Relaxed structures from a DFT study of the reaction MoO2Cl2 → MoOCl2* + O* (dissociative adsorption) on bare Al(111)

They can include metastable forms and reference structures, such as a clean host or a free molecule. Learned potentials proposed many of the starting structures, and made any amorphous part.

A slab (Al64Cl2MoO2), relaxed in r2SCAN+rVV10 with the first 32 atoms held:
69
Lattice="11.281 0 0 -5.6405 9.7696 0 0 0 22.5" pbc="T T F"
Al 0 1.628 6
Al 2.82 1.628 6
Al 5.641 1.628 6
Al 8.461 1.628 6
Al -1.41 4.071 6
Al 1.41 4.071 6
Al 4.23 4.071 6
Al 7.051 4.071 6
Al -2.82 6.513 6
Al 0 6.513 6
Al 2.82 6.513 6
Al 5.641 6.513 6
Al -4.23 8.956 6
Al -1.41 8.956 6
Al 1.41 8.956 6
Al 4.23 8.956 6
Al 1.41 0.814 8.303
Al 4.23 0.814 8.303
Al 7.051 0.814 8.303
Al 9.871 0.814 8.303
Al 0 3.257 8.303
Al 2.82 3.257 8.303
Al 5.64 3.257 8.303
Al 8.461 3.257 8.303
Al -1.41 5.699 8.303
Al 1.41 5.699 8.303
Al 4.23 5.699 8.303
Al 7.051 5.699 8.303
Al -2.82 8.141 8.303
Al 0 8.141 8.303
Al 2.82 8.141 8.303
Al 5.641 8.141 8.303
Al 4.206 2.451 10.527
Al 7.111 2.489 10.506
Al 0.013 9.684 10.548
Al -1.393 2.45 10.565
Al 1.389 2.459 10.572
Al -2.811 4.903 10.611
Al 0.006 4.893 10.619
Al 2.806 4.882 10.63
Al 5.644 4.883 10.615
Al -1.422 7.332 10.62
Al 1.411 7.331 10.613
Al 4.217 7.313 10.589
Al 7.037 7.314 10.584
Al -2.829 9.727 10.577
Al 2.799 9.74 10.572
Al 5.624 9.748 10.555
Al 5.769 1.623 12.56
Al -0.044 1.609 12.844
Al 2.7 1.563 12.784
Al 8.524 1.639 12.796
Al -1.389 4.122 12.938
Al 5.629 6.533 12.889
Al -2.822 6.559 12.95
Al -0.023 6.607 12.945
Al 2.774 6.569 12.914
Al -4.311 8.921 12.877
Al 4.181 8.946 12.907
Al 1.401 4.069 13.023
Al 7.097 4.08 12.982
Al 4.242 4.177 13.006
Al -1.477 9.091 13.088
Al 1.371 9.044 13.279
O 5.621 3.153 13.738
O 2.91 3.166 13.784
Mo 4.401 1.441 14.655
Cl 6.33 0.095 15.48
Cl 2.871 0.532 16.131

A slab (Al64Cl2MoO2, net moment 1.6 μB), relaxed in r2SCAN+rVV10 with the first 32 atoms held:
69
Lattice="11.281 0 0 -5.6405 9.7696 0 0 0 22.5" pbc="T T F"
Al 0 1.628 6
Al 2.82 1.628 6
Al 5.641 1.628 6
Al 8.461 1.628 6
Al -1.41 4.071 6
Al 1.41 4.071 6
Al 4.23 4.071 6
Al 7.051 4.071 6
Al -2.82 6.513 6
Al 0 6.513 6
Al 2.82 6.513 6
Al 5.641 6.513 6
Al -4.23 8.956 6
Al -1.41 8.956 6
Al 1.41 8.956 6
Al 4.23 8.956 6
Al 1.41 0.814 8.303
Al 4.23 0.814 8.303
Al 7.051 0.814 8.303
Al 9.871 0.814 8.303
Al 0 3.257 8.303
Al 2.82 3.257 8.303
Al 5.64 3.257 8.303
Al 8.461 3.257 8.303
Al -1.41 5.699 8.303
Al 1.41 5.699 8.303
Al 4.23 5.699 8.303
Al 7.051 5.699 8.303
Al -2.82 8.141 8.303
Al 0 8.141 8.303
Al 2.82 8.141 8.303
Al 5.641 8.141 8.303
Al 4.209 2.452 10.531
Al 7.108 2.487 10.508
Al -1.395 2.452 10.564
Al 1.387 2.461 10.57
Al -2.813 4.906 10.609
Al 0.004 4.897 10.617
Al 2.807 4.883 10.627
Al 5.642 4.884 10.614
Al -1.421 7.336 10.619
Al 1.41 7.333 10.612
Al 4.219 7.316 10.584
Al 7.039 7.318 10.583
Al -2.826 9.731 10.577
Al 0.015 9.688 10.554
Al 2.8 9.741 10.572
Al 5.625 9.75 10.555
Al 5.771 1.621 12.57
Al -0.043 1.613 12.841
Al 2.701 1.574 12.779
Al 8.523 1.64 12.793
Al -1.396 4.117 12.935
Al 5.63 6.536 12.886
Al -2.823 6.56 12.945
Al -0.023 6.603 12.943
Al 2.777 6.57 12.909
Al -4.303 8.927 12.881
Al 4.188 8.949 12.904
Al 1.395 4.075 13.019
Al 7.092 4.079 12.979
Al 4.237 4.18 12.999
Al -1.467 9.091 13.079
Al 1.379 9.035 13.262
O 5.612 3.151 13.733
O 2.899 3.174 13.78
Mo 4.396 1.44 14.701
Cl 6.353 0.106 15.476
Cl 2.858 0.502 16.161

A slab (Al64Cl2MoO2), relaxed in r2SCAN+rVV10 with the first 32 atoms held:
69
Lattice="11.281 0 0 -5.6405 9.7696 0 0 0 22.5" pbc="T T F"
Al 0 1.628 6
Al 2.82 1.628 6
Al 5.641 1.628 6
Al 8.461 1.628 6
Al -1.41 4.071 6
Al 1.41 4.071 6
Al 4.23 4.071 6
Al 7.051 4.071 6
Al -2.82 6.513 6
Al 0 6.513 6
Al 2.82 6.513 6
Al 5.641 6.513 6
Al -4.23 8.956 6
Al -1.41 8.956 6
Al 1.41 8.956 6
Al 4.23 8.956 6
Al 1.41 0.814 8.303
Al 4.23 0.814 8.303
Al 7.051 0.814 8.303
Al 9.871 0.814 8.303
Al 0 3.257 8.303
Al 2.82 3.257 8.303
Al 5.64 3.257 8.303
Al 8.461 3.257 8.303
Al -1.41 5.699 8.303
Al 1.41 5.699 8.303
Al 4.23 5.699 8.303
Al 7.051 5.699 8.303
Al -2.82 8.141 8.303
Al 0 8.141 8.303
Al 2.82 8.141 8.303
Al 5.641 8.141 8.303
Al 4.231 2.448 10.544
Al 2.824 9.754 10.549
Al 5.637 9.754 10.549
Al -1.41 2.452 10.573
Al 1.376 2.468 10.552
Al 7.084 2.468 10.552
Al -2.815 4.896 10.614
Al -0.005 4.896 10.615
Al 2.801 4.885 10.603
Al 5.66 4.885 10.603
Al -4.222 7.319 10.587
Al -1.41 7.336 10.633
Al 1.402 7.319 10.587
Al 4.231 7.316 10.563
Al -2.804 9.715 10.579
Al -0.016 9.715 10.58
Al 2.7 1.582 12.718
Al 5.764 1.581 12.721
Al -0.051 1.617 12.837
Al 8.513 1.618 12.837
Al -1.41 4.111 12.939
Al 4.231 4.205 12.936
Al 2.803 6.548 12.87
Al 5.658 6.548 12.87
Al -4.264 8.938 12.876
Al 1.446 8.937 12.877
Al 4.231 8.941 12.877
Al 1.376 4.084 12.996
Al 7.087 4.085 12.995
Al -2.794 6.587 12.964
Al -0.026 6.586 12.964
Al -1.41 9.173 13.308
O 2.894 3.197 13.74
O 5.57 3.199 13.739
Mo 4.231 1.642 14.775
Cl 2.389 0.879 15.935
Cl 6.068 0.89 15.944

A slab (Al64Cl2MoO2, net moment 2 μB), relaxed in r2SCAN+rVV10 with the first 32 atoms held:
69
Lattice="11.281 0 0 -5.6405 9.7696 0 0 0 22.5" pbc="T T F"
Al 0 1.628 6
Al 2.82 1.628 6
Al 5.641 1.628 6
Al 8.461 1.628 6
Al -1.41 4.071 6
Al 1.41 4.071 6
Al 4.23 4.071 6
Al 7.051 4.071 6
Al -2.82 6.513 6
Al 0 6.513 6
Al 2.82 6.513 6
Al 5.641 6.513 6
Al -4.23 8.956 6
Al -1.41 8.956 6
Al 1.41 8.956 6
Al 4.23 8.956 6
Al 1.41 0.814 8.303
Al 4.23 0.814 8.303
Al 7.051 0.814 8.303
Al 9.871 0.814 8.303
Al 0 3.257 8.303
Al 2.82 3.257 8.303
Al 5.64 3.257 8.303
Al 8.461 3.257 8.303
Al -1.41 5.699 8.303
Al 1.41 5.699 8.303
Al 4.23 5.699 8.303
Al 7.051 5.699 8.303
Al -2.82 8.141 8.303
Al 0 8.141 8.303
Al 2.82 8.141 8.303
Al 5.641 8.141 8.303
Al 4.231 2.445 10.551
Al -1.41 2.45 10.569
Al 1.375 2.469 10.55
Al 7.086 2.469 10.551
Al -2.815 4.9 10.611
Al -0.006 4.9 10.611
Al 2.805 4.884 10.601
Al 5.656 4.884 10.601
Al -4.222 7.322 10.588
Al -1.41 7.341 10.633
Al 1.402 7.322 10.588
Al 4.23 7.318 10.562
Al -2.808 9.72 10.577
Al -0.012 9.72 10.577
Al 2.821 9.754 10.554
Al 5.64 9.754 10.554
Al 2.679 1.587 12.717
Al 5.781 1.586 12.718
Al -0.056 1.614 12.836
Al 8.517 1.614 12.837
Al -1.41 4.106 12.938
Al 4.23 4.185 12.939
Al 2.806 6.543 12.868
Al 5.655 6.543 12.867
Al -4.26 8.939 12.898
Al 1.439 8.939 12.897
Al 4.23 8.938 12.883
Al 1.371 4.086 12.991
Al 7.09 4.087 12.992
Al -2.799 6.577 12.959
Al -0.021 6.577 12.959
Al -1.41 9.146 13.24
O 2.872 3.196 13.734
O 5.589 3.196 13.735
Mo 4.229 1.624 14.801
Cl 2.442 0.777 16.03
Cl 6.019 0.778 16.028

A slab (Al64Cl2MoO2), relaxed in r2SCAN+rVV10 with the first 32 atoms held:
69
Lattice="11.281 0 0 -5.6405 9.7696 0 0 0 22.5" pbc="T T F"
Al 0 1.628 6
Al 2.82 1.628 6
Al 5.64 1.628 6
Al 8.461 1.628 6
Al -1.41 4.071 6
Al 1.41 4.071 6
Al 4.23 4.071 6
Al 7.051 4.071 6
Al -2.82 6.513 6
Al 0 6.513 6
Al 2.82 6.513 6
Al 5.64 6.513 6
Al -4.23 8.956 6
Al -1.41 8.956 6
Al 1.41 8.956 6
Al 4.23 8.956 6
Al 1.41 0.814 8.303
Al 4.23 0.814 8.303
Al 7.051 0.814 8.303
Al 9.871 0.814 8.303
Al 0 3.257 8.303
Al 2.82 3.257 8.303
Al 5.64 3.257 8.303
Al 8.461 3.257 8.303
Al -1.41 5.699 8.303
Al 1.41 5.699 8.303
Al 4.23 5.699 8.303
Al 7.051 5.699 8.303
Al -2.82 8.141 8.303
Al 0 8.141 8.303
Al 2.82 8.141 8.303
Al 5.64 8.141 8.303
Al 1.407 7.34 10.544
Al 2.812 0.013 10.61
Al 5.645 0.024 10.603
Al 8.47 0.01 10.571
Al 1.412 2.441 10.574
Al 7.046 2.434 10.589
Al 9.859 2.449 10.57
Al -2.82 4.885 10.576
Al -0.007 4.888 10.566
Al 2.826 4.888 10.565
Al 5.646 4.889 10.572
Al -4.221 7.337 10.585
Al -1.414 7.332 10.554
Al 4.255 7.341 10.566
Al 5.642 9.759 10.565
Al 4.265 2.413 10.657
Al -0.052 1.606 12.828
Al 2.826 6.572 12.809
Al -1.425 8.907 12.85
Al 1.435 8.952 12.834
Al 8.461 1.621 12.886
Al -1.418 4.063 12.893
Al 1.341 4.123 12.892
Al 4.271 4.122 12.893
Al 7.039 4.064 12.894
Al -2.837 6.462 12.866
Al 0.002 6.51 12.856
Al 5.649 6.522 12.909
Al 4.255 8.958 12.898
Al 2.74 1.58 13.002
Al -4.21 8.94 12.96
Al 5.687 1.61 13.224
O 2.801 3.327 13.617
O 5.331 1.475 15.031
Mo 3.894 0.395 15.095
Cl -1.36 8.031 15.878
Cl 1.989 1.276 16.028

A slab (Al64Cl2MoO2), relaxed in r2SCAN+rVV10 with the first 32 atoms held:
69
Lattice="11.281 0 0 -5.6405 9.7696 0 0 0 22.5" pbc="T T F"
Al 0 1.628 6
Al 2.82 1.628 6
Al 5.641 1.628 6
Al 8.461 1.628 6
Al -1.41 4.071 6
Al 1.41 4.071 6
Al 4.23 4.071 6
Al 7.051 4.071 6
Al -2.82 6.513 6
Al 0 6.513 6
Al 2.82 6.513 6
Al 5.641 6.513 6
Al -4.23 8.956 6
Al -1.41 8.956 6
Al 1.41 8.956 6
Al 4.23 8.956 6
Al 1.41 0.814 8.303
Al 4.23 0.814 8.303
Al 7.051 0.814 8.303
Al 9.871 0.814 8.303
Al 0 3.257 8.303
Al 2.82 3.257 8.303
Al 5.64 3.257 8.303
Al 8.461 3.257 8.303
Al -1.41 5.699 8.303
Al 1.41 5.699 8.303
Al 4.23 5.699 8.303
Al 7.051 5.699 8.303
Al -2.82 8.141 8.303
Al 0 8.141 8.303
Al 2.82 8.141 8.303
Al 5.641 8.141 8.303
Al 5.631 9.741 10.538
Al 5.642 0.01 10.612
Al 8.487 0.026 10.641
Al 4.238 2.425 10.59
Al 7.08 2.423 10.588
Al 9.819 2.437 10.568
Al 1.44 2.454 10.558
Al -2.815 4.895 10.578
Al 0.002 4.904 10.553
Al 2.825 4.881 10.57
Al 5.655 4.869 10.552
Al -4.222 7.325 10.572
Al 4.241 7.338 10.57
Al -1.424 7.36 10.587
Al 1.401 7.354 10.565
Al 2.804 0.055 10.653
Al -0.025 1.713 12.67
Al -1.399 4.121 12.844
Al 5.647 6.369 12.828
Al 2.802 6.497 12.802
Al 5.692 1.601 12.898
Al 4.256 3.99 12.889
Al 7.092 4.035 12.885
Al 1.393 4.082 12.891
Al -2.808 6.496 12.898
Al -0.006 6.532 12.886
Al -4.256 8.844 12.908
Al -1.433 8.992 12.929
Al 1.428 8.952 12.912
Al 4.25 8.817 13.026
Al 8.5 1.624 13.207
O 2.807 3.236 13.705
Al 2.738 1.423 13.802
Mo 0.278 0.467 14.8
O 1.91 1.084 15.349
Cl 9.298 1.577 15.417
Cl 4.56 8.296 15.477

A slab (Al64Cl2MoO2), relaxed in r2SCAN+rVV10 with the first 32 atoms held:
69
Lattice="11.281 0 0 -5.6405 9.7696 0 0 0 22.5" pbc="T T F"
Al 0 1.628 6
Al 2.82 1.628 6
Al 5.641 1.628 6
Al 8.461 1.628 6
Al -1.41 4.071 6
Al 1.41 4.071 6
Al 4.23 4.071 6
Al 7.051 4.071 6
Al -2.82 6.513 6
Al 0 6.513 6
Al 2.82 6.513 6
Al 5.641 6.513 6
Al -4.23 8.956 6
Al -1.41 8.956 6
Al 1.41 8.956 6
Al 4.23 8.956 6
Al 1.41 0.814 8.303
Al 4.23 0.814 8.303
Al 7.051 0.814 8.303
Al 9.871 0.814 8.303
Al 0 3.257 8.303
Al 2.82 3.257 8.303
Al 5.64 3.257 8.303
Al 8.461 3.257 8.303
Al -1.41 5.699 8.303
Al 1.41 5.699 8.303
Al 4.23 5.699 8.303
Al 7.051 5.699 8.303
Al -2.82 8.141 8.303
Al 0 8.141 8.303
Al 2.82 8.141 8.303
Al 5.641 8.141 8.303
Al 0.009 9.742 10.539
Al -0.002 0.01 10.613
Al 8.435 0.025 10.64
Al 1.402 2.425 10.59
Al 7.103 2.437 10.567
Al 9.843 2.423 10.589
Al 4.2 2.453 10.558
Al -2.826 4.894 10.578
Al -0.014 4.87 10.553
Al 2.815 4.881 10.571
Al 5.638 4.903 10.553
Al -1.419 7.325 10.572
Al 1.399 7.337 10.57
Al -4.217 7.359 10.586
Al 4.239 7.353 10.565
Al 2.836 0.055 10.652
Al 5.667 1.714 12.67
Al 7.041 4.121 12.843
Al -0.007 6.37 12.829
Al 2.838 6.497 12.803
Al -0.052 1.602 12.899
Al -1.449 4.036 12.885
Al 1.386 3.991 12.889
Al 4.248 4.082 12.891
Al -2.833 6.497 12.898
Al 5.646 6.531 12.886
Al -1.387 8.846 12.907
Al -4.209 8.994 12.93
Al 4.211 8.951 12.913
Al 1.389 8.819 13.02
Al 8.422 1.626 13.208
O 2.834 3.236 13.706
Al 2.903 1.424 13.805
Mo 5.363 0.467 14.801
O 3.731 1.082 15.351
Cl 7.626 1.569 15.418
Cl 1.072 8.293 15.48

A slab (Al64Cl2MoO2, net moment 1.1 μB), relaxed in r2SCAN+rVV10 with the first 32 atoms held:
69
Lattice="11.281 0 0 -5.6405 9.7696 0 0 0 22.5" pbc="T T F"
Al 0 1.628 6
Al 2.82 1.628 6
Al 5.641 1.628 6
Al 8.461 1.628 6
Al -1.41 4.071 6
Al 1.41 4.071 6
Al 4.23 4.071 6
Al 7.051 4.071 6
Al -2.82 6.513 6
Al 0 6.513 6
Al 2.82 6.513 6
Al 5.641 6.513 6
Al -4.23 8.956 6
Al -1.41 8.956 6
Al 1.41 8.956 6
Al 4.23 8.956 6
Al 1.41 0.814 8.303
Al 4.23 0.814 8.303
Al 7.051 0.814 8.303
Al 9.871 0.814 8.303
Al 0 3.257 8.303
Al 2.82 3.257 8.303
Al 5.64 3.257 8.303
Al 8.461 3.257 8.303
Al -1.41 5.699 8.303
Al 1.41 5.699 8.303
Al 4.23 5.699 8.303
Al 7.051 5.699 8.303
Al -2.82 8.141 8.303
Al 0 8.141 8.303
Al 2.82 8.141 8.303
Al 5.641 8.141 8.303
Al -0.001 9.749 10.526
Al 0 0.009 10.608
Al 8.453 0.032 10.619
Al 2.827 0.059 10.64
Al 1.4 2.432 10.594
Al 7.1 2.44 10.564
Al 9.844 2.429 10.598
Al 4.196 2.455 10.565
Al -2.821 4.891 10.588
Al -0.014 4.872 10.568
Al 2.814 4.89 10.586
Al 5.64 4.905 10.558
Al -1.415 7.317 10.564
Al 1.402 7.327 10.558
Al -4.218 7.354 10.586
Al 4.236 7.352 10.575
Al 5.664 1.675 12.677
Al 2.813 6.532 12.84
Al -1.401 8.871 12.849
Al -0.041 1.599 12.904
Al -1.447 4.046 12.906
Al 1.382 4.002 12.903
Al 4.25 4.086 12.893
Al 7.035 4.102 12.863
Al -0.002 6.397 12.863
Al -2.829 6.501 12.904
Al 5.639 6.526 12.89
Al 1.367 8.902 12.867
Al -4.218 8.98 12.921
Al 4.216 8.951 12.913
Al 8.449 1.631 13.163
O 2.837 3.246 13.713
Al 2.879 1.43 13.782
Mo 5.327 0.355 14.883
O 3.687 1.046 15.329
Cl 7.624 1.326 15.396
Cl 0.482 8.116 15.832

A slab (Al64Cl2MoO2), relaxed in r2SCAN+rVV10 with the first 32 atoms held:
69
Lattice="11.281 0 0 -5.6405 9.7696 0 0 0 22.5" pbc="T T F"
Al 0 1.628 6
Al 2.82 1.628 6
Al 5.641 1.628 6
Al 8.461 1.628 6
Al -1.41 4.071 6
Al 1.41 4.071 6
Al 4.23 4.071 6
Al 7.051 4.071 6
Al -2.82 6.513 6
Al 0 6.513 6
Al 2.82 6.513 6
Al 5.641 6.513 6
Al -4.23 8.956 6
Al -1.41 8.956 6
Al 1.41 8.956 6
Al 4.23 8.956 6
Al 1.41 0.814 8.303
Al 4.23 0.814 8.303
Al 7.051 0.814 8.303
Al 9.871 0.814 8.303
Al 0 3.257 8.303
Al 2.82 3.257 8.303
Al 5.64 3.257 8.303
Al 8.461 3.257 8.303
Al -1.41 5.699 8.303
Al 1.41 5.699 8.303
Al 4.23 5.699 8.303
Al 7.051 5.699 8.303
Al -2.82 8.141 8.303
Al 0 8.141 8.303
Al 2.82 8.141 8.303
Al 5.641 8.141 8.303
Al 2.821 0.049 10.637
Al 1.436 2.441 10.578
Al 4.234 2.429 10.585
Al 7.063 2.436 10.568
Al 9.858 2.445 10.556
Al -2.811 4.885 10.587
Al 0.004 4.897 10.559
Al 2.832 4.889 10.575
Al 5.656 4.882 10.561
Al -4.213 7.326 10.571
Al -1.418 7.335 10.577
Al 1.41 7.347 10.568
Al 4.25 7.359 10.58
Al 0.004 9.764 10.589
Al 2.85 9.768 10.599
Al 5.629 9.752 10.57
Al -0.024 1.673 12.77
Al 5.655 6.443 12.846
Al 2.836 6.548 12.816
Al 5.645 1.59 12.871
Al 8.424 1.638 12.866
Al 4.274 4.044 12.886
Al -1.4 4.084 12.896
Al 1.397 4.081 12.888
Al 7.065 4.056 12.894
Al -2.798 6.477 12.904
Al 0.014 6.503 12.889
Al -4.231 8.874 12.866
Al -1.393 8.931 12.888
Al 1.433 8.952 12.901
Al 4.275 8.932 13.205
Al 2.863 1.454 13.702
O 2.832 3.276 13.69
Mo 0.558 0.526 14.925
O 2.263 1.008 15.335
Cl 4.434 8.664 15.56
Cl -0.917 2.172 15.778

A slab (Al64Cl2MoO2, net moment 1.2 μB), relaxed in r2SCAN+rVV10 with the first 32 atoms held:
69
Lattice="11.281 0 0 -5.6405 9.7696 0 0 0 22.5" pbc="T T F"
Al 0 1.628 6
Al 2.82 1.628 6
Al 5.641 1.628 6
Al 8.461 1.628 6
Al -1.41 4.071 6
Al 1.41 4.071 6
Al 4.23 4.071 6
Al 7.051 4.071 6
Al -2.82 6.513 6
Al 0 6.513 6
Al 2.82 6.513 6
Al 5.641 6.513 6
Al -4.23 8.956 6
Al -1.41 8.956 6
Al 1.41 8.956 6
Al 4.23 8.956 6
Al 1.41 0.814 8.303
Al 4.23 0.814 8.303
Al 7.051 0.814 8.303
Al 9.871 0.814 8.303
Al 0 3.257 8.303
Al 2.82 3.257 8.303
Al 5.64 3.257 8.303
Al 8.461 3.257 8.303
Al -1.41 5.699 8.303
Al 1.41 5.699 8.303
Al 4.23 5.699 8.303
Al 7.051 5.699 8.303
Al -2.82 8.141 8.303
Al 0 8.141 8.303
Al 2.82 8.141 8.303
Al 5.641 8.141 8.303
Al 2.821 0.053 10.64
Al 1.433 2.441 10.581
Al 4.236 2.43 10.587
Al 7.063 2.438 10.569
Al 9.854 2.443 10.555
Al -2.818 4.888 10.588
Al 0.001 4.897 10.557
Al 2.829 4.889 10.575
Al 5.656 4.882 10.56
Al -4.214 7.332 10.566
Al -1.415 7.337 10.575
Al 1.409 7.345 10.568
Al 4.246 7.36 10.577
Al 0.007 9.767 10.589
Al 2.847 9.767 10.597
Al 5.624 9.752 10.58
Al -0.027 1.66 12.777
Al 5.651 6.446 12.835
Al 2.835 6.544 12.814
Al 5.655 1.591 12.873
Al 8.428 1.635 12.87
Al 4.276 4.046 12.887
Al -1.398 4.081 12.887
Al 1.398 4.079 12.884
Al 7.069 4.061 12.893
Al -2.797 6.485 12.905
Al 0.015 6.5 12.885
Al -4.222 8.884 12.868
Al -1.38 8.93 12.884
Al 1.442 8.949 12.902
Al 4.278 8.932 13.219
Al 2.893 1.452 13.716
O 2.832 3.272 13.689
Mo 0.567 0.552 14.982
O 2.298 1.006 15.348
Cl 4.512 8.6 15.563
Cl -0.965 2.136 15.83

A slab (Al64Cl2MoO2), relaxed in r2SCAN+rVV10 with the first 32 atoms held:
69
Lattice="11.281 0 0 -5.6405 9.7696 0 0 0 22.5" pbc="T T F"
Al 0 1.628 6
Al 2.82 1.628 6
Al 5.64 1.628 6
Al 8.461 1.628 6
Al -1.41 4.071 6
Al 1.41 4.071 6
Al 4.23 4.071 6
Al 7.051 4.071 6
Al -2.82 6.513 6
Al 0 6.513 6
Al 2.82 6.513 6
Al 5.64 6.513 6
Al -4.23 8.956 6
Al -1.41 8.956 6
Al 1.41 8.956 6
Al 4.23 8.956 6
Al 1.41 0.814 8.303
Al 4.23 0.814 8.303
Al 7.051 0.814 8.303
Al 9.871 0.814 8.303
Al 0 3.257 8.303
Al 2.82 3.257 8.303
Al 5.64 3.257 8.303
Al 8.461 3.257 8.303
Al -1.41 5.699 8.303
Al 1.41 5.699 8.303
Al 4.23 5.699 8.303
Al 7.051 5.699 8.303
Al -2.82 8.141 8.303
Al 0 8.141 8.303
Al 2.82 8.141 8.303
Al 5.64 8.141 8.303
Al 2.785 0.015 10.53
Al 5.712 0.01 10.517
Al -1.396 7.297 10.537
Al 8.438 0.007 10.599
Al 1.407 2.418 10.594
Al 9.868 2.435 10.612
Al 4.239 2.465 10.554
Al 7.049 2.464 10.584
Al -2.813 4.873 10.595
Al -0.002 4.859 10.594
Al 2.846 4.896 10.565
Al 5.645 4.942 10.583
Al 1.43 7.349 10.626
Al 4.228 7.347 10.626
Al -4.23 7.382 10.619
Al 5.624 9.75 10.608
Al -1.35 9.112 12.596
Al 1.457 3.999 12.822
Al 2.818 1.617 12.903
Al 5.622 1.698 12.869
Al 4.255 4.119 12.9
Al 7 4.098 12.861
Al 0.138 6.401 12.91
Al -2.867 6.458 12.899
Al 2.847 6.48 12.933
Al -0.014 1.431 13.003
Al 8.367 1.61 12.978
Al -1.393 3.942 12.993
Al 5.675 6.705 12.993
Al 3.962 8.955 12.957
O 1.482 0.666 13.781
O -1.407 5.636 13.756
Al 1.128 8.864 13.768
Al -3.75 8.688 14.095
Mo -1.253 7.768 14.567
Cl 0.454 8.922 16.003
Cl -3.212 8.398 16.242
